Relaxed structures: P4mm BaTiO3(100) on I41/amd Mg2NF(001)

1 cell of BaTiO3(100) on 1 of Mg2NF(001), with [001] along [100]; the film is strained by +4.5% and +2.9% in the plane and −2.2% along its normal. The learned potential PET-MAD placed the film on the substrate, for up to three pairs of terminations. DFT then relaxed up to 6 Å on each side of the interface, with the rest of the substrate held and the rest of the film rigid, and the same atoms of each slab alone.

The interface (5 Ba, 8 F, 16 Mg, 8 N, 15 O and 5 Ti atoms), relaxed in r2SCAN+rVV10:
57
Lattice="4.1561 0 0 0 4.1561 0 0 0 50.4" pbc="T T F"
Mg 2.074 2.078 6.666
F 4.154 2.078 6.728
N 2.074 0 6.996
Mg 4.153 4.154 7.254
Mg 2.076 4.155 9.093
N 4.155 0 9.469
F 2.077 2.076 9.526
Mg 4.154 2.077 9.858
Mg 0 0 11.6
F 2.078 0 11.969
N 0 2.078 11.969
Mg 2.078 2.078 12.338
Mg 0 2.078 14.097
F 0 0 14.466
N 2.078 2.078 14.466
Mg 2.078 0 14.834
Mg 2.078 2.078 16.594
N 2.078 0 16.962
F 0 2.078 16.962
Mg 0 0 17.331
Mg 2.078 0 19.09
N 0 0 19.459
F 2.078 2.078 19.459
Mg 0 2.078 19.828
Mg 0.001 0 21.644
N 0.002 2.078 21.923
F 2.079 0.001 22.16
Mg 2.081 2.078 22.262
F 0.003 0.001 24.064
Mg 0.011 2.081 24.206
N 2.078 2.081 24.366
Mg 2.064 4.144 24.434
O 4.101 2.08 26.323
O 2.122 0.076 26.394
Ti 2.267 1.966 26.392
O 2.058 2.138 28.304
Ba 0.111 4.097 28.26
O 2.125 0.106 30.236
Ti 2.267 1.935 30.247
O 4.096 2.079 30.235
O 2.063 2.133 32.177
Ba 0.112 4.094 32.175
O 2.121 0.109 34.121
Ti 2.264 1.934 34.12
O 4.093 2.099 34.121
O 2.063 2.133 36.067
Ba 0.112 4.094 36.065
O 2.121 0.109 38.012
Ti 2.264 1.934 38.01
O 4.093 2.099 38.011
O 2.059 2.14 39.939
Ba 0.115 4.085 39.929
O 2.135 0.08 41.914
Ti 2.252 1.948 41.93
O 4.12 2.066 41.914
Ba 0.143 4.064 43.705
O 2.045 2.152 43.781

The strained slab of P4mm BaTiO3(100) alone (5 Ba, 15 O and 5 Ti atoms), relaxed in r2SCAN+rVV10:
25
Lattice="4.1561 0 0 0 4.1561 0 0 0 30.72" pbc="T T F"
O 2.076 0.174 6.654
O 4.034 2.132 6.654
Ti 2.253 1.955 6.757
Ba 0.096 4.111 8.486
O 2.062 2.146 8.593
O 2.123 0.115 10.535
O 4.093 2.087 10.535
Ti 2.273 1.935 10.553
O 2.065 2.138 12.471
Ba 0.115 4.098 12.469
O 2.123 0.114 14.416
Ti 2.266 1.939 14.414
O 4.095 2.104 14.416
O 2.065 2.138 16.362
Ba 0.115 4.098 16.36
O 2.123 0.114 18.307
Ti 2.266 1.939 18.305
O 4.095 2.104 18.306
O 2.061 2.145 20.234
Ba 0.117 4.09 20.224
O 2.137 0.085 22.209
Ti 2.255 1.953 22.224
O 4.122 2.07 22.209
Ba 0.145 4.069 24
O 2.047 2.157 24.076
